Relaxed point defects in InCdPS (I212121)

Each is one defect in a periodic cell, named by the atoms that it adds and removes. Nearby atoms may have rearranged, and its site needn't be the most stable one. Unless it was free, the lattice is the bulk crystal's, which may come from another functional.

One S vacancy (Cd12In12P12S11, charge +2), relaxed in r2SCAN:
47
Lattice="8.8052 2.9185 5.9957 8.8052 -2.9185 -5.9957 0 11.6741 0" pbc="T T T"
P 8.793 -1.458 -4.511
P 8.819 4.385 -4.51
In 10.187 -0.015 -3.04
In 7.442 2.948 -3.009
In 10.175 5.822 -2.993
In 7.431 8.762 -3.022
S 5.881 4.378 -1.557
S 11.744 4.39 -1.55
S 5.806 10.18 -1.612
S 11.8 10.242 -1.62
P 2.956 1.462 -1.507
P 8.859 1.475 -1.531
P 14.668 1.453 -1.517
P 2.946 7.245 -1.463
P 8.757 7.279 -1.501
P 14.65 7.344 -1.451
Cd 7.095 0.26 -0.327
Cd 10.525 8.498 -0.299
Cd 13.252 0.04 -0.001
Cd 1.477 0.104 0.007
Cd 4.428 2.84 0.002
Cd 16.115 2.829 0.007
Cd 10.248 2.899 0.001
Cd 1.441 5.878 0.03
Cd 7.347 5.859 0.023
Cd 4.374 8.708 0.046
Cd 16.179 8.7 0.021
Cd 13.16 5.92 0.054
P 11.771 1.492 1.432
P 5.922 1.43 1.497
S 2.925 4.342 1.52
S 14.704 4.415 1.533
P 5.822 7.239 1.48
P 11.706 7.359 1.543
S 14.696 10.214 1.547
S 8.82 4.386 1.568
S 2.912 10.218 1.562
In 13.14 2.986 2.93
In 4.496 11.648 2.934
In 7.274 2.935 2.987
In 4.411 5.774 2.992
In 10.354 5.832 3.005
In 13.184 8.779 2.992
In 6.929 8.457 3.296
In 10.681 11.97 3.277
S 8.799 7.287 4.458
S 8.817 13.151 4.454

One S vacancy (Cd12In12P12S11, charge -2), relaxed in r2SCAN:
47
Lattice="8.8052 2.9185 5.9957 8.8052 -2.9185 -5.9957 0 11.6741 0" pbc="T T T"
P 8.791 4.308 -4.567
P 8.808 -1.399 -4.494
In 7.362 2.864 -3.058
In 10.171 5.786 -3.053
In 10.254 0.071 -3.022
In 7.432 8.748 -3.015
S 5.859 10.247 -1.652
S 11.732 4.333 -1.57
S 5.865 4.391 -1.604
S 11.748 10.194 -1.649
P 8.746 1.426 -1.536
P 14.662 1.424 -1.499
P 2.957 1.485 -1.547
P 8.855 7.285 -1.547
P 14.648 7.279 -1.49
P 3.026 7.318 -1.39
Cd 1.477 0.131 0
Cd 13.074 0.085 -0.019
Cd 4.59 2.7 -0.023
Cd 10.212 2.775 0.012
Cd 16.098 2.876 0
Cd 1.596 5.818 0.043
Cd 7.323 5.991 -0.013
Cd 13.017 6.038 -0.007
Cd 4.563 8.714 0.045
Cd 16.066 8.705 0.021
Cd 9.766 9.153 0.033
Cd 7.808 11.213 0.039
P 6.137 1.23 1.38
P 11.482 7.541 1.4
S 14.49 4.374 1.509
S 2.945 10.215 1.527
P 11.466 1.211 1.58
S 3.155 4.359 1.568
S 8.789 4.387 1.566
P 6.154 7.55 1.623
S 14.63 10.247 1.551
In 12.953 2.766 2.943
In 7.249 2.852 2.987
In 10.35 5.908 2.975
In 4.678 5.985 2.991
In 13.043 8.775 2.985
In 7.744 9.241 3.017
In 4.553 11.677 2.956
In 9.974 11.27 3.139
S 8.845 7.288 4.502
S 8.775 13.179 4.539

One S vacancy (Cd12In12P12S11, charge -1, atomic moments summing to 0.5 μB), relaxed in r2SCAN:
47
Lattice="8.8052 2.9185 5.9957 8.8052 -2.9185 -5.9957 0 11.6741 0" pbc="T T T"
P 8.801 -1.401 -4.514
P 8.803 4.319 -4.494
In 10.254 0.038 -3.028
In 7.374 2.849 -3.007
In 10.174 5.833 -3.003
In 7.415 8.774 -3.025
S 5.863 4.383 -1.586
S 11.739 4.355 -1.559
S 5.868 10.242 -1.601
S 11.747 10.197 -1.611
P 8.794 1.402 -1.498
P 14.678 1.438 -1.509
P 2.94 1.486 -1.535
P 8.809 7.328 -1.512
P 14.693 7.28 -1.499
P 2.955 7.297 -1.449
Cd 1.458 0.105 -0.015
Cd 13.128 0.084 -0.023
Cd 4.552 2.719 -0.017
Cd 10.253 2.808 0.016
Cd 16.11 2.9 -0.02
Cd 7.311 5.958 -0.006
Cd 13.086 6.002 -0.014
Cd 4.46 8.711 0.007
Cd 16.11 8.682 0.038
Cd 1.554 5.839 0.053
Cd 9.891 9.064 0.063
Cd 7.715 11.324 0.081
P 6.084 1.266 1.412
P 11.554 7.491 1.402
S 14.538 4.375 1.532
P 11.546 1.262 1.554
S 3.111 4.356 1.563
S 8.797 4.39 1.558
P 6.05 7.502 1.559
S 2.93 10.228 1.551
S 14.651 10.235 1.553
In 7.622 9.134 2.922
In 12.991 2.803 2.968
In 7.265 2.862 2.991
In 10.355 5.905 2.972
In 4.632 5.953 2.991
In 13.069 8.768 2.985
In 10.028 11.335 3.008
In 4.542 11.668 2.981
S 8.827 7.33 4.447
S 8.791 13.133 4.493

One P vacancy (Cd12In12P11S12, charge +3), relaxed in r2SCAN:
47
Lattice="8.8052 2.9185 5.9957 8.8052 -2.9185 -5.9957 0 11.6741 0" pbc="T T T"
P 8.807 4.379 -4.528
In 7.428 2.961 -3.035
In 10.182 5.789 -3.017
In 10.604 0.42 -2.644
In 6.999 8.348 -2.612
S 11.732 4.345 -1.585
S 5.895 4.391 -1.576
S 5.83 10.241 -1.563
S 11.766 10.22 -1.555
P 8.716 1.433 -1.504
P 14.651 1.384 -1.507
P 2.954 1.537 -1.513
P 2.972 7.31 -1.497
P 8.885 7.314 -1.485
P 14.647 7.273 -1.491
Cd 15.853 3.18 -0.349
Cd 1.771 11.411 -0.345
Cd 4.491 2.845 -0.018
Cd 10.218 2.876 -0.016
Cd 1.486 5.948 -0.014
Cd 7.353 5.893 0.003
Cd 13.178 5.862 -0.019
Cd 16.122 8.647 -0.012
Cd 10.285 8.746 0.047
Cd 7.35 11.659 0.046
Cd 13.196 0.081 0.085
Cd 4.346 8.712 0.079
P 5.902 1.445 1.479
P 11.685 1.485 1.482
S 3.01 4.412 1.509
S 8.788 4.377 1.545
P 5.914 7.338 1.472
P 11.719 7.257 1.462
S 14.624 10.153 1.547
S 14.709 4.358 1.56
S 8.828 10.215 1.563
S 2.885 10.268 1.6
In 13.085 2.946 2.94
In 7.28 2.906 2.965
In 10.318 5.832 2.954
In 4.556 5.885 2.971
In 13.049 8.669 3.012
In 7.264 8.807 2.985
In 10.373 11.646 2.987
In 4.538 11.687 2.989
S 8.844 7.339 4.428
S 8.774 13.092 4.432

One P vacancy (Cd12In12P11S12, charge -3), relaxed in r2SCAN:
47
Lattice="8.8052 2.9185 5.9957 8.8052 -2.9185 -5.9957 0 11.6741 0" pbc="T T T"
P 8.805 4.377 -4.511
In 10.035 -0.354 -3.307
In 7.444 9.197 -3.236
In 7.474 2.856 -2.987
In 10.11 5.905 -2.985
P 8.887 1.368 -1.573
S 5.891 4.371 -1.587
S 11.732 4.436 -1.563
P 8.715 7.447 -1.611
P 2.979 1.481 -1.514
P 2.905 7.284 -1.509
P 14.698 7.266 -1.504
S 11.802 10.18 -1.505
P 14.717 1.514 -1.432
S 5.727 10.264 -1.385
Cd 7.312 6.015 -0.082
Cd 10.312 8.613 -0.065
Cd 13.233 0.04 0.007
Cd 7.345 0.112 -0.032
Cd 1.193 0.503 0.05
Cd 10.236 2.84 -0.036
Cd 4.398 2.9 0.026
Cd 1.459 5.849 -0.009
Cd 16.12 8.724 0.007
Cd 13.34 5.791 0.059
Cd 4.247 8.753 0.078
Cd 16.561 2.155 0.289
P 5.873 1.459 1.52
P 11.757 1.494 1.495
S 14.887 4.192 1.496
S 8.763 4.411 1.538
P 11.762 7.214 1.47
P 5.839 7.356 1.497
S 8.838 10.192 1.522
S 2.767 10.386 1.54
S 2.993 4.444 1.559
S 14.631 10.157 1.573
In 7.224 2.939 3.036
In 13.18 2.935 3.011
In 10.341 5.829 3.016
In 4.504 5.852 3.016
In 7.311 8.737 3
In 13.104 8.741 2.969
In 4.463 11.663 3.021
In 10.347 11.7 2.982
S 8.83 13.172 4.444
S 8.771 7.22 4.473

One P vacancy (Cd12In12P11S12, charge -1), relaxed in r2SCAN:
47
Lattice="8.8052 2.9185 5.9957 8.8052 -2.9185 -5.9957 0 11.6741 0" pbc="T T T"
P 8.79 4.354 -4.479
In 7.696 8.614 -3.556
In 9.917 0.206 -3.461
In 10.23 5.8 -2.989
In 4.266 -0.049 -2.862
In 7.392 2.93 -2.928
S 11.596 10.314 -1.753
S 6.013 10.144 -1.732
P 8.793 7.311 -1.6
P 8.817 1.46 -1.498
S 5.804 4.379 -1.54
S 11.782 4.361 -1.53
P 2.945 7.339 -1.499
P 14.63 7.272 -1.508
P 2.745 1.387 -1.322
P 14.907 1.527 -1.283
Cd 7.31 0.033 -0.066
Cd 13.143 0.08 -0.116
Cd 7.322 5.963 -0.051
Cd 10.309 8.684 -0.112
Cd 4.482 8.756 -0.071
Cd 4.337 2.834 0.041
Cd 10.242 2.859 0.015
Cd 1.536 5.936 0.04
Cd 16.111 8.639 -0.01
Cd 13.265 5.838 0.072
Cd 1.054 11.775 0.271
Cd 16.603 2.733 0.419
P 5.872 1.44 1.498
P 11.746 1.481 1.496
P 11.701 7.244 1.486
P 5.899 7.352 1.505
S 14.533 10.119 1.453
S 8.838 10.207 1.526
S 2.889 10.254 1.519
S 8.764 4.4 1.557
S 3.119 4.524 1.606
S 14.694 4.284 1.654
In 7.23 2.921 3.026
In 10.324 5.818 3.045
In 13.059 8.739 2.986
In 7.299 8.789 3.002
In 4.425 11.706 3.013
In 10.356 11.681 2.965
In 4.672 5.877 3.131
S 8.778 13.095 4.416
S 8.825 7.323 4.489

One P vacancy (Cd12In12P11S12, charge -2, atomic moments summing to 0.6 μB), loosely relaxed in r2SCAN:
47
Lattice="8.8052 2.9185 5.9957 8.8052 -2.9185 -5.9957 0 11.6741 0" pbc="T T T"
P 8.809 4.368 -4.505
In 10.183 -0.201 -3.44
In 7.278 9.013 -3.294
In 7.465 2.848 -2.998
In 10.125 5.901 -3.001
P 8.698 7.475 -1.665
P 8.897 1.302 -1.645
S 5.9 4.373 -1.604
S 11.727 4.426 -1.567
S 11.756 10.207 -1.614
P 2.93 1.516 -1.48
P 2.912 7.287 -1.495
P 14.703 7.267 -1.486
S 5.745 10.239 -1.45
P 14.777 1.502 -1.388
Cd 7.371 0.068 -0.056
Cd 10.23 2.795 -0.083
Cd 7.319 6.021 -0.102
Cd 10.277 8.667 -0.094
Cd 13.177 0.052 -0.045
Cd 4.449 2.894 0.013
Cd 1.464 5.853 -0.007
Cd 16.153 8.72 -0.005
Cd 13.293 5.819 0.056
Cd 4.299 8.726 0.068
Cd 1.292 0.507 0.225
Cd 16.403 2.171 0.535
P 5.919 1.447 1.5
P 11.731 1.487 1.493
S 14.804 4.211 1.531
S 8.763 4.395 1.495
S 3.1 4.503 1.544
P 11.7 7.23 1.45
P 5.892 7.368 1.509
S 14.545 10.106 1.507
S 2.82 10.359 1.541
S 8.846 10.203 1.563
In 7.254 2.937 3.032
In 13.105 2.935 3.039
In 10.296 5.833 3.005
In 7.339 8.735 3.043
In 13.055 8.709 2.977
In 4.508 11.662 3.009
In 10.344 11.722 3.026
In 4.586 5.893 3.067
S 8.761 7.181 4.539
S 8.856 13.242 4.518

One Cd vacancy (Cd11In12P12S12, charge -2), relaxed in r2SCAN:
47
Lattice="8.8052 2.9185 5.9957 8.8052 -2.9185 -5.9957 0 11.6741 0" pbc="T T T"
P 9.045 -1.639 -4.666
P 8.811 4.414 -4.495
In 10.117 -0.054 -3.072
In 7.502 8.857 -3.08
In 7.424 2.937 -3.007
In 10.234 5.906 -3.028
S 5.83 4.362 -1.561
S 11.746 4.39 -1.554
S 5.863 10.223 -1.582
P 8.807 1.452 -1.517
P 14.705 1.475 -1.493
P 2.925 7.327 -1.502
P 8.78 7.31 -1.514
P 14.689 7.318 -1.487
S 11.739 10.227 -1.549
P 2.683 1.273 -1.338
Cd 4.268 2.754 -0.08
Cd 16.21 8.759 -0.063
Cd 7.298 0.078 -0.013
Cd 13.214 0.081 -0.005
Cd 10.266 2.843 0.005
Cd 1.463 5.912 0
Cd 7.32 5.908 -0.016
Cd 13.235 5.905 0.016
Cd 10.269 8.68 -0.009
Cd 4.342 8.76 0.041
Cd 16.245 2.756 0.088
P 5.831 1.483 1.483
P 11.754 1.473 1.506
S 8.797 4.397 1.538
P 5.852 7.313 1.484
P 11.737 7.29 1.513
S 2.936 4.391 1.568
S 14.695 4.359 1.57
S 8.799 10.225 1.554
S 14.694 10.226 1.552
S 2.908 10.276 1.552
In 7.269 2.888 3.002
In 4.496 5.833 3.004
In 7.248 8.756 3.003
In 13.123 8.792 2.986
In 4.457 11.647 2.97
In 10.309 11.743 3.026
In 13.032 3.003 3.084
In 10.422 5.781 3.067
S 8.802 7.305 4.431
S 8.829 13.207 4.428

One Cd vacancy (Cd11In12P12S12, charge -1, atomic moments summing to 0.5 μB), loosely relaxed in r2SCAN:
47
Lattice="8.8052 2.9185 5.9957 8.8052 -2.9185 -5.9957 0 11.6741 0" pbc="T T T"
P 9.039 -1.564 -4.695
P 8.799 4.411 -4.496
In 10.165 -0.046 -3.053
In 7.532 8.792 -3.117
In 7.42 2.924 -3.009
In 10.243 5.887 -3.034
S 5.812 4.335 -1.553
S 11.76 4.398 -1.553
S 5.901 10.197 -1.606
P 8.812 1.442 -1.525
P 14.693 1.463 -1.499
P 2.924 7.333 -1.502
P 8.79 7.293 -1.52
P 14.703 7.325 -1.468
S 11.734 10.209 -1.535
P 2.768 1.416 -1.369
Cd 16.238 8.782 -0.072
Cd 7.313 0.067 -0.024
Cd 13.209 0.076 -0.006
Cd 10.271 2.859 -0.02
Cd 1.455 5.93 -0.006
Cd 7.29 5.91 -0.032
Cd 13.255 5.892 0.025
Cd 10.264 8.657 0.01
Cd 4.336 8.77 0.039
Cd 4.331 2.815 0.054
Cd 16.198 2.791 0.053
P 5.856 1.439 1.511
P 11.717 1.452 1.491
S 8.777 4.388 1.52
P 5.846 7.325 1.475
P 11.748 7.262 1.526
S 8.795 10.212 1.548
S 14.693 10.217 1.543
S 2.89 10.293 1.544
S 14.647 4.329 1.62
S 2.93 4.419 1.579
In 7.275 2.88 3.013
In 10.316 5.812 3.025
In 4.509 5.851 3.008
In 7.231 8.77 2.992
In 13.115 8.789 2.998
In 4.447 11.624 2.99
In 10.292 11.717 3.018
In 13.024 2.891 3.084
S 8.778 7.322 4.435
S 8.879 13.245 4.434

One In vacancy (Cd12In11P12S12, charge -3), relaxed in r2SCAN:
47
Lattice="8.8052 2.9185 5.9957 8.8052 -2.9185 -5.9957 0 11.6741 0" pbc="T T T"
P 8.824 -1.444 -4.485
P 8.783 4.383 -4.516
In 10.231 5.886 -3.093
In 7.436 2.92 -2.998
In 7.425 8.756 -3
In 10.227 -0.045 -2.902
P 14.507 7.506 -1.742
S 5.863 4.376 -1.566
S 11.737 4.383 -1.578
P 2.953 1.476 -1.453
P 8.781 1.456 -1.478
P 14.7 1.455 -1.499
P 2.953 7.291 -1.509
P 8.824 7.284 -1.511
S 5.885 10.221 -1.546
S 11.734 10.234 -1.545
Cd 13.153 0.038 -0.066
Cd 13.344 6.014 -0.125
Cd 16.068 8.549 -0.127
Cd 10.313 8.757 -0.052
Cd 10.281 2.862 -0.006
Cd 16.16 2.85 -0.001
Cd 1.476 5.895 0.006
Cd 7.354 5.906 -0.002
Cd 7.254 0.208 0.122
Cd 4.536 2.742 0.124
Cd 4.348 8.714 0.064
Cd 1.51 11.671 0.056
P 11.76 1.465 1.507
P 5.894 7.297 1.499
P 11.759 7.277 1.452
S 2.935 10.199 1.546
S 14.689 10.209 1.545
S 2.932 4.376 1.579
S 8.831 4.385 1.572
S 14.672 4.383 1.564
S 8.818 10.208 1.564
P 5.697 1.252 1.742
In 7.168 2.835 2.909
In 13.123 2.925 3.033
In 4.502 5.836 2.999
In 10.402 5.838 2.999
In 13.122 8.752 2.96
In 10.339 11.677 2.997
In 7.168 8.841 3.082
S 8.828 7.293 4.424
S 8.819 13.145 4.429

One In vacancy (Cd12In11P12S12, charge -2, atomic moments summing to 0.5 μB), loosely relaxed in r2SCAN:
47
Lattice="8.8052 2.9185 5.9957 8.8052 -2.9185 -5.9957 0 11.6741 0" pbc="T T T"
P 8.809 -1.429 -4.482
P 8.758 4.355 -4.528
In 10.197 5.89 -3.124
In 7.385 2.919 -2.996
In 7.42 8.758 -2.998
In 10.196 -0.049 -2.873
P 14.597 7.617 -1.825
S 11.732 4.396 -1.606
S 5.876 10.241 -1.565
S 11.748 10.23 -1.568
P 2.947 1.463 -1.458
P 8.757 1.48 -1.467
P 14.699 1.451 -1.485
S 5.827 4.294 -1.477
P 2.965 7.275 -1.495
P 8.811 7.272 -1.515
Cd 13.221 6.118 -0.26
Cd 13.149 0.023 -0.059
Cd 16.107 8.618 -0.11
Cd 10.331 8.742 -0.091
Cd 10.28 2.873 -0.004
Cd 16.144 2.875 0.009
Cd 1.474 5.88 0.003
Cd 7.342 5.887 -0.011
Cd 7.301 0.137 0.112
Cd 4.341 8.733 0.054
Cd 1.522 11.687 0.091
Cd 4.416 2.633 0.257
P 11.771 1.479 1.493
S 14.632 4.465 1.478
P 5.892 7.307 1.483
P 11.755 7.291 1.457
S 8.876 10.213 1.535
S 2.928 4.362 1.605
S 8.801 4.357 1.59
S 2.945 10.203 1.567
S 14.683 10.191 1.566
P 5.792 1.14 1.826
In 7.219 2.81 3.011
In 13.14 2.96 2.99
In 4.524 5.837 2.997
In 10.379 5.839 2.998
In 13.142 8.715 3.005
In 7.216 8.866 2.985
In 10.394 11.673 2.996
S 8.798 7.321 4.403
S 8.877 13.135 4.459

One interstitial S atom (Cd12In12P12S13, charge -2), relaxed in r2SCAN:
49
Lattice="8.8052 2.9185 5.9957 8.8052 -2.9185 -5.9957 0 11.6741 0" pbc="T T T"
P 8.735 -1.43 -4.57
P 8.785 4.397 -4.499
In 10.233 0.025 -3.198
In 10.197 5.832 -3.011
In 7.469 2.962 -2.926
In 7.537 8.808 -2.923
In 4.35 0.194 -2.846
S 11.71 10.185 -2.034
P 14.643 1.437 -1.555
S 5.866 4.424 -1.603
S 11.751 4.377 -1.594
P 8.919 1.44 -1.548
P 8.85 7.268 -1.451
S 5.906 10.245 -1.536
P 2.952 7.316 -1.446
P 14.547 7.35 -1.443
P 2.926 1.43 -1.212
Cd 1.41 5.961 -0.052
Cd 7.467 0.032 -0.042
Cd 10.271 2.898 0.014
Cd 16.027 2.859 -0.014
Cd 4.491 2.953 0.03
Cd 7.319 5.873 -0.003
Cd 4.465 8.657 -0.013
Cd 16.128 8.73 -0.02
Cd 13.299 0.242 0.13
Cd 13.156 5.88 0.057
Cd 1.371 11.603 0.07
Cd 10.2 8.49 0.195
S 11.762 10.207 0.998
P 5.964 1.444 1.395
S 2.946 4.481 1.444
P 5.888 7.279 1.526
S 2.945 10.115 1.508
P 11.825 1.78 1.594
S 8.739 4.338 1.607
S 14.737 4.434 1.622
P 11.651 6.979 1.683
S 8.59 10.167 1.693
S 14.92 10.271 1.663
In 12.979 8.857 2.811
In 10.544 11.59 2.796
In 4.494 11.682 2.832
In 7.246 2.824 3.028
In 4.457 5.827 2.958
In 7.127 8.763 3.117
In 10.297 5.626 3.189
S 8.838 13.069 4.383
S 8.75 7.28 4.49

One interstitial S atom (Cd12In12P12S13, charge -1, atomic moments summing to 0.6 μB), relaxed in r2SCAN:
49
Lattice="8.8052 2.9185 5.9957 8.8052 -2.9185 -5.9957 0 11.6741 0" pbc="T T T"
P 8.772 -1.432 -4.562
P 8.789 4.386 -4.489
In 10.221 0.025 -3.159
In 7.446 2.939 -2.956
In 10.204 5.829 -3.012
In 4.35 0.072 -2.936
In 7.551 8.803 -2.937
S 11.738 10.221 -1.929
P 8.869 1.425 -1.551
S 5.899 4.41 -1.562
S 11.75 4.372 -1.576
S 5.898 10.222 -1.552
P 14.662 1.449 -1.535
P 14.574 7.361 -1.453
P 2.929 1.438 -1.386
P 2.942 7.33 -1.371
P 8.858 7.264 -1.449
Cd 7.406 0.042 -0.039
Cd 13.257 0.08 -0.032
Cd 10.273 2.845 -0.023
Cd 4.445 2.906 -0.019
Cd 16.048 2.862 0.013
Cd 1.426 5.924 -0.001
Cd 7.345 5.88 0.025
Cd 13.148 5.919 0.018
Cd 4.453 8.695 0.042
Cd 16.142 8.717 -0.002
Cd 1.406 11.668 0.008
Cd 10.228 8.612 0.067
S 11.764 10.174 1.172
P 5.931 1.469 1.402
P 11.774 1.595 1.544
S 2.957 4.433 1.472
P 5.885 7.273 1.53
S 2.931 10.179 1.527
S 8.791 4.336 1.579
S 14.682 4.43 1.587
P 11.731 7.139 1.672
S 8.574 10.174 1.665
S 14.924 10.265 1.659
In 10.418 11.573 2.924
In 4.506 11.694 2.861
In 7.245 2.862 2.999
In 4.464 5.819 2.968
In 13.108 8.882 2.982
In 10.279 5.744 3.115
In 7.128 8.758 3.105
S 8.807 13.099 4.4
S 8.75 7.291 4.491

One interstitial P atom (Cd12In12P13S12, charge +1), loosely relaxed in r2SCAN:
49
Lattice="8.8052 2.9185 5.9957 8.8052 -2.9185 -5.9957 0 11.6741 0" pbc="T T T"
P 9.009 4.286 -4.59
P 8.987 -1.483 -4.495
In 10.282 5.811 -3.085
In 10.286 0.036 -2.981
In 7.569 2.939 -3.044
In 7.594 8.759 -2.977
In 13.112 8.8 -2.986
P 14.992 1.484 -1.628
P 3.065 1.595 -1.617
S 5.939 4.347 -1.643
S 11.876 4.355 -1.628
S 5.976 10.186 -1.585
P 8.879 1.461 -1.503
P 3.111 7.285 -1.509
P 9.008 7.292 -1.498
P 14.496 7.522 -1.376
S 11.75 10.271 -1.441
Cd 1.558 0.133 -0.153
Cd 1.641 5.71 -0.207
Cd 7.42 5.831 -0.244
Cd 13.451 0.091 -0.066
Cd 10.443 2.809 -0.068
Cd 7.458 0.002 -0.034
Cd 4.562 2.821 0.004
Cd 13.29 5.796 0.009
Cd 4.606 8.627 0.015
Cd 16.303 8.642 0.009
Cd 10.381 8.58 0.186
Cd 16.132 2.802 0.265
S 8.61 4.077 1.305
P 11.9 1.421 1.424
S 3.004 10.189 1.439
P 5.835 1.244 1.453
S 14.883 10.252 1.524
S 3.091 4.34 1.558
S 14.714 4.379 1.643
P 6.191 7.25 1.571
S 8.89 10.201 1.624
P 11.884 7.123 1.674
In 7.259 2.629 2.899
In 13.295 8.812 2.918
In 13.19 2.889 2.977
In 4.613 5.818 2.96
In 8.494 5.96 3.03
In 10.532 11.656 2.972
In 7.066 9.121 3.06
P 10.991 6.342 3.524
S 8.939 13.089 4.382
S 8.186 7.754 4.866

One interstitial P atom (Cd12In12P13S12, charge +3), relaxed in r2SCAN:
49
Lattice="8.8052 2.9185 5.9957 8.8052 -2.9185 -5.9957 0 11.6741 0" pbc="T T T"
P 8.76 4.273 -4.469
P 8.936 -1.653 -4.318
S 11.571 7.323 -4.11
P 9.486 7.893 -3.946
In 7.379 2.834 -2.973
In 10.291 0.062 -2.914
In 13.381 8.81 -2.855
In 6.963 8.862 -2.929
In 10.224 5.324 -2.782
P 8.936 7.485 -1.82
P 2.972 1.671 -1.602
S 5.865 4.409 -1.608
P 8.794 1.434 -1.478
P 14.735 1.375 -1.539
P 2.867 7.255 -1.475
S 11.793 10.274 -1.528
S 11.916 4.237 -1.408
P 14.786 7.343 -1.403
S 5.724 10.351 -1.448
Cd 1.152 0.4 -0.632
Cd 16.131 2.858 -0.133
Cd 4.335 8.648 -0.054
Cd 10.316 8.756 -0.063
Cd 13.189 0.139 -0.002
Cd 4.417 2.928 0.024
Cd 1.459 5.844 0.041
Cd 7.202 5.917 -0.038
Cd 13.353 5.89 0.048
Cd 7.411 0.047 0.074
Cd 10.23 2.804 0.052
Cd 16.214 8.798 0.13
P 5.809 1.403 1.429
S 8.759 4.449 1.442
P 11.755 7.304 1.369
P 11.718 1.453 1.522
P 5.885 7.428 1.488
S 8.848 10.172 1.544
S 14.751 4.246 1.554
S 2.975 4.401 1.588
S 14.564 10.224 1.564
In 7.215 2.889 2.84
In 10.314 5.932 2.851
In 13.031 2.978 2.961
In 4.61 5.813 2.968
In 13.022 8.727 2.986
In 7.303 8.823 3.045
In 10.366 11.638 2.985
S 8.725 13.114 4.321
S 8.826 7.284 4.438

One interstitial P atom (Cd12In12P13S12, charge -1), loosely relaxed in r2SCAN:
49
Lattice="8.8052 2.9185 5.9957 8.8052 -2.9185 -5.9957 0 11.6741 0" pbc="T T T"
P 8.914 4.371 -4.668
P 8.852 -1.458 -4.585
In 7.373 2.915 -3.324
In 10.16 5.797 -3.051
In 7.406 8.804 -3.12
In 10.13 0.033 -3.022
In 13.264 8.619 -2.85
P 5.365 3.893 -2.255
P 14.663 1.442 -1.661
S 5.864 10.224 -1.653
P 8.706 1.522 -1.627
S 11.71 4.367 -1.616
P 8.723 7.285 -1.629
P 3.001 7.357 -1.645
S 11.683 10.222 -1.593
P 2.955 1.403 -1.466
P 14.659 7.211 -1.346
S 6.352 3.971 -0.391
Cd 16.207 2.742 -0.191
Cd 1.581 5.914 -0.173
Cd 1.44 -0.028 -0.073
Cd 7.288 0.113 -0.105
Cd 13.131 0.167 -0.136
Cd 10.147 2.89 -0.085
Cd 4.372 8.75 -0.065
Cd 10.16 8.675 -0.11
Cd 16.163 8.722 -0.021
Cd 13.124 5.797 0.068
Cd 7.473 6.108 0.179
Cd 4.236 2.621 0.333
S 14.674 4.156 1.322
S 14.697 10.37 1.343
P 11.686 1.529 1.398
P 11.672 7.37 1.383
P 5.856 7.462 1.502
S 8.779 10.244 1.496
P 5.852 1.222 1.625
S 2.888 4.42 1.552
S 2.922 10.202 1.573
S 8.921 4.421 1.657
In 13.206 8.873 2.802
In 7.251 2.885 2.876
In 13.12 2.94 2.923
In 4.502 5.896 2.909
In 10.361 11.699 2.894
In 10.5 5.891 3.025
In 7.26 8.849 3.028
S 8.788 13.106 4.346
S 8.84 7.322 4.381

One interstitial P atom (Cd12In12P13S12, charge -3), relaxed in r2SCAN:
49
Lattice="8.8052 2.9185 5.9957 8.8052 -2.9185 -5.9957 0 11.6741 0" pbc="T T T"
P 8.675 -1.38 -4.562
P 8.719 4.431 -4.547
S 6.219 7.539 -3.925
In 9.995 0.302 -3.287
In 4.369 -0.069 -2.954
In 7.326 3.018 -2.999
In 10.157 5.823 -3.013
In 7.729 8.911 -2.668
In 13.299 8.748 -2.636
S 11.353 10.486 -2.012
P 14.944 6.983 -1.664
P 14.5 1.459 -1.554
S 5.776 4.384 -1.559
S 11.763 4.38 -1.616
P 2.932 7.32 -1.626
P 8.727 1.589 -1.529
S 5.944 10.299 -1.41
P 2.976 1.223 -1.314
P 9.075 7.297 -1.302
Cd 1.342 6.021 -0.18
Cd 15.946 2.822 -0.061
Cd 7.41 5.808 -0.125
Cd 4.367 8.696 -0.054
Cd 13.074 11.611 -0.084
Cd 10.308 2.878 -0.039
Cd 13.253 6.014 -0.025
Cd 10.697 8.731 0.032
Cd 15.892 8.743 0.044
P 13.292 9.14 -0.027
Cd 7.391 0.164 0.1
Cd 4.4 2.805 0.067
Cd 1.419 11.646 0.214
S 2.902 4.552 1.341
P 5.901 7.21 1.308
P 11.764 1.484 1.47
S 8.933 10.184 1.451
P 5.801 1.375 1.625
S 8.744 4.261 1.606
S 14.65 4.364 1.606
P 11.666 6.989 1.714
S 2.985 10.155 1.656
In 13.154 8.82 2.728
In 7.43 8.533 2.796
In 4.471 5.879 2.877
In 10.321 11.737 2.968
In 7.161 2.884 3.06
In 10.368 5.522 3.165
S 8.83 7.121 4.453
S 8.754 13.129 4.481

One interstitial P atom (Cd12In12P13S12, charge +2, atomic moments summing to 0.5 μB), loosely relaxed in r2SCAN:
49
Lattice="8.8052 2.9185 5.9957 8.8052 -2.9185 -5.9957 0 11.6741 0" pbc="T T T"
P 8.953 4.361 -4.555
P 8.989 -1.486 -4.483
In 10.305 5.832 -3.075
In 4.485 -0.064 -3.032
In 7.586 2.938 -3.025
In 4.483 5.867 -3.047
In 7.605 8.729 -2.979
In 13.112 8.812 -3.013
In 10.276 0.024 -2.946
P 3.06 1.53 -1.674
P 14.999 1.494 -1.641
S 5.943 4.343 -1.634
S 11.879 4.364 -1.628
S 6.014 10.165 -1.57
P 8.898 1.484 -1.475
P 3.095 7.255 -1.496
P 9.023 7.291 -1.488
P 14.51 7.54 -1.408
S 11.767 10.265 -1.431
Cd 7.435 5.833 -0.243
Cd 1.546 0.119 -0.13
Cd 1.605 5.825 -0.068
Cd 7.463 0.02 -0.033
Cd 13.45 0.076 -0.045
Cd 10.475 2.828 -0.046
Cd 4.517 2.88 -0.032
Cd 13.331 5.8 -0.036
Cd 4.608 8.617 -0.003
Cd 16.285 8.685 -0.017
Cd 10.365 8.593 0.201
Cd 16.143 2.812 0.291
P 5.797 1.271 1.398
P 11.921 1.431 1.447
S 8.645 4.12 1.351
S 3.015 10.183 1.419
S 14.856 10.232 1.542
S 3.057 4.346 1.56
S 14.739 4.406 1.637
P 11.896 7.082 1.647
P 6.199 7.241 1.59
S 8.901 10.225 1.621
In 7.247 2.615 2.867
In 4.584 5.818 2.957
In 10.542 11.66 2.986
In 8.26 5.923 3.082
In 7.097 9.138 3.056
P 10.958 6.131 3.35
S 8.936 13.107 4.362
S 8.279 7.735 4.831
